Relaxed structures: Pm-3m BaZrO3(110) on I-42d CuInSe2(110)

2 cells of BaZrO3(110) on 1 of CuInSe2(110), with [1-11] along [1-11]; the film is strained by −2.1% and −2.5% in the plane and +1.6% along its normal. The learned potential PET-MAD placed the film on the substrate, for up to three pairs of terminations. DFT then relaxed up to 6 Å on each side of the interface, with the rest of the substrate held and the rest of the film rigid, and the same atoms of each slab alone.

The interface (14 Ba, 11 Cu, 11 In, 42 O, 22 Se and 14 Zr atoms), relaxed in r2SCAN+rVV10:
114
Lattice="7.1032 0 0 -2.3901 6.689 0 0 0 56" pbc="T T F"
Se 2.552 0.927 6.709
Se 4.715 4.078 6.876
Cu 2.667 3.074 7.597
In -1.908 6.515 7.581
Cu 3.309 0.126 8.818
Se 1.193 4.343 8.921
In 5.916 3.265 9.023
Se 5.732 0.689 9.153
Se 2.285 0.762 10.922
In 2.359 3.377 11.045
Cu 4.705 6.684 11.029
Se 4.801 4.273 11.18
Se 5.988 0.937 12.97
In 3.552 0 13.094
Cu -1.195 3.345 13.094
Se 1.099 4.08 13.217
Se 4.65 4.08 15.016
In 0 0 15.139
Cu 2.357 3.345 15.139
Se 2.436 0.937 15.263
Se 1.241 4.282 17.061
Cu 3.552 0 17.185
In -1.195 3.345 17.185
Se 5.845 0.735 17.308
Se 2.294 0.735 19.107
Cu 0 0 19.231
In 2.357 3.345 19.231
Se 4.793 4.282 19.354
Se 5.988 0.937 21.153
In 3.552 0 21.276
Cu -1.195 3.345 21.276
Se 1.099 4.08 21.4
Se 4.665 4.097 23.191
In 0.006 0.019 23.33
Cu 2.389 3.338 23.284
Se 2.445 0.947 23.45
Se 1.228 4.338 25.146
In -1.173 3.337 25.345
Cu 3.515 0.034 25.408
Se 5.837 0.748 25.497
In 2.411 3.373 27.202
Cu 0.106 0.257 27.384
Se 2.471 0.774 27.429
Se 4.843 4.401 27.454
O 1.985 4.566 28.901
O -0.387 1.441 29.001
Ba 4.567 0.498 29.98
Ba -0.2 3.869 30.138
Zr 0.963 0.634 30.207
Zr 3.336 3.951 30.309
O 2.342 2.155 30.365
O 4.643 5.531 30.375
O 4.727 2.923 31.505
O -0.025 6.282 31.524
O 0.018 1.343 31.827
O 2.329 4.663 31.818
O 4.602 0.546 33.22
Ba 2.218 2.223 33.218
Zr 5.765 2.223 33.171
O -0.162 3.901 33.203
Zr 0.998 5.59 33.173
Ba 4.58 5.594 33.222
O -0.148 1.391 34.688
O 4.585 3.062 34.685
O 2.208 4.736 34.688
O -0.162 6.407 34.685
Zr 1.041 0.554 36.192
Ba 4.592 0.554 36.192
O 2.22 2.226 36.191
Ba -0.155 3.899 36.192
Zr 3.398 3.898 36.192
O 4.577 5.57 36.191
O -0.145 1.39 37.698
O 4.582 3.063 37.701
O 2.212 4.734 37.698
O -0.165 6.408 37.701
O 4.594 0.553 39.204
Ba 2.219 2.226 39.205
Zr 5.771 2.226 39.205
O -0.153 3.898 39.204
Zr 1.024 5.571 39.205
Ba 4.575 5.571 39.205
O -0.148 1.391 40.714
O 4.585 3.062 40.711
O 2.208 4.736 40.714
O -0.162 6.407 40.711
Zr 1.041 0.554 42.218
Ba 4.592 0.554 42.218
O 2.22 2.226 42.217
Ba -0.155 3.899 42.218
Zr 3.398 3.898 42.218
O 4.577 5.57 42.217
O -0.145 1.39 43.724
O 4.582 3.063 43.727
O 2.212 4.734 43.724
O -0.165 6.408 43.727
O 4.622 0.534 45.244
Ba 2.216 2.233 45.193
Zr 5.742 2.248 45.245
O -0.125 3.879 45.244
Zr 0.995 5.593 45.245
Ba 4.572 5.578 45.193
O -0.022 1.303 46.602
O 2.335 4.648 46.602
O 4.645 3.019 46.818
O -0.101 6.363 46.818
Ba 4.548 0.589 48.264
Zr 0.864 0.682 48.254
Ba -0.198 3.933 48.264
Zr 3.221 4.026 48.254
O 2.39 2.109 48.457
O 4.746 5.453 48.457
O -0.448 1.603 49.314
O 1.909 4.947 49.314

The strained slab of Pm-3m BaZrO3(110) alone (14 Ba, 42 O and 14 Zr atoms), relaxed in r2SCAN+rVV10:
70
Lattice="7.1032 0 0 -2.3901 6.689 0 0 0 33.6" pbc="T T F"
O -0.431 1.61 6.696
O 1.926 4.955 6.696
O 2.399 2.119 7.55
O 4.757 5.462 7.547
Ba 4.557 0.598 7.726
Ba -0.189 3.942 7.726
Zr 0.878 0.687 7.755
Zr 3.236 4.032 7.754
O 4.649 3.036 9.187
O -0.098 6.38 9.187
O -0.016 1.315 9.407
O 2.343 4.662 9.407
O 4.625 0.55 10.764
Ba 2.221 2.244 10.809
Zr 5.749 2.26 10.758
O -0.12 3.893 10.762
Zr 1.002 5.605 10.758
Ba 4.577 5.589 10.81
O -0.143 1.405 12.283
O 4.591 3.076 12.28
O 2.214 4.75 12.283
O -0.156 6.421 12.28
Zr 1.047 0.568 13.786
Ba 4.598 0.568 13.787
O 2.226 2.24 13.786
Ba -0.149 3.913 13.787
Zr 3.403 3.913 13.786
O 4.583 5.584 13.786
O -0.139 1.404 15.293
O 4.587 3.078 15.296
O 2.217 4.748 15.293
O -0.159 6.422 15.296
O 4.599 0.568 16.799
Ba 2.224 2.241 16.8
Zr 5.777 2.24 16.799
O -0.147 3.912 16.799
Zr 1.03 5.585 16.799
Ba 4.581 5.585 16.8
O -0.143 1.405 18.309
O 4.591 3.076 18.306
O 2.214 4.75 18.309
O -0.156 6.421 18.306
Zr 1.047 0.568 19.812
Ba 4.598 0.568 19.813
O 2.226 2.24 19.812
Ba -0.149 3.913 19.813
Zr 3.403 3.913 19.812
O 4.583 5.584 19.812
O -0.139 1.404 21.319
O 4.587 3.078 21.322
O 2.217 4.748 21.319
O -0.159 6.422 21.322
O 4.628 0.549 22.838
Ba 2.221 2.247 22.787
Zr 5.747 2.263 22.84
O -0.119 3.893 22.838
Zr 1.001 5.607 22.84
Ba 4.578 5.592 22.787
O -0.016 1.317 24.196
O 2.341 4.662 24.196
O 4.651 3.033 24.413
O -0.096 6.378 24.413
Zr 0.87 0.696 25.849
Zr 3.227 4.041 25.849
Ba 4.554 0.603 25.858
Ba -0.193 3.947 25.858
O 2.395 2.123 26.052
O 4.752 5.467 26.052
O -0.442 1.617 26.909
O 1.915 4.962 26.909
